Relaxed surfaces of AlGa2Ru2 (I4/mmm)

Miller indices refer to the conventional cell with roughly a = 3.1 Å, c = 14.7 Å. A slab's termination, or an adsorbate's site, needn't be the most stable one. Unless it was free, the lattice is the bulk crystal's, which may come from another functional.

A (001) slab (2 Al, 4 Ga and 4 Ru atoms), relaxed in r2SCAN:
10
Lattice="3.0982 0 0 0 3.0982 0 0 0 27.1328" pbc="T T F"
Ga 0 0 7.313
Ru 1.549 1.549 8.488
Al 0 0 10.052
Ru 1.549 1.549 11.513
Ga 0 0 12.817
Ga 1.549 1.549 14.316
Ru 0 0 15.62
Al 1.549 1.549 17.081
Ru 0 0 18.645
Ga 1.549 1.549 19.82
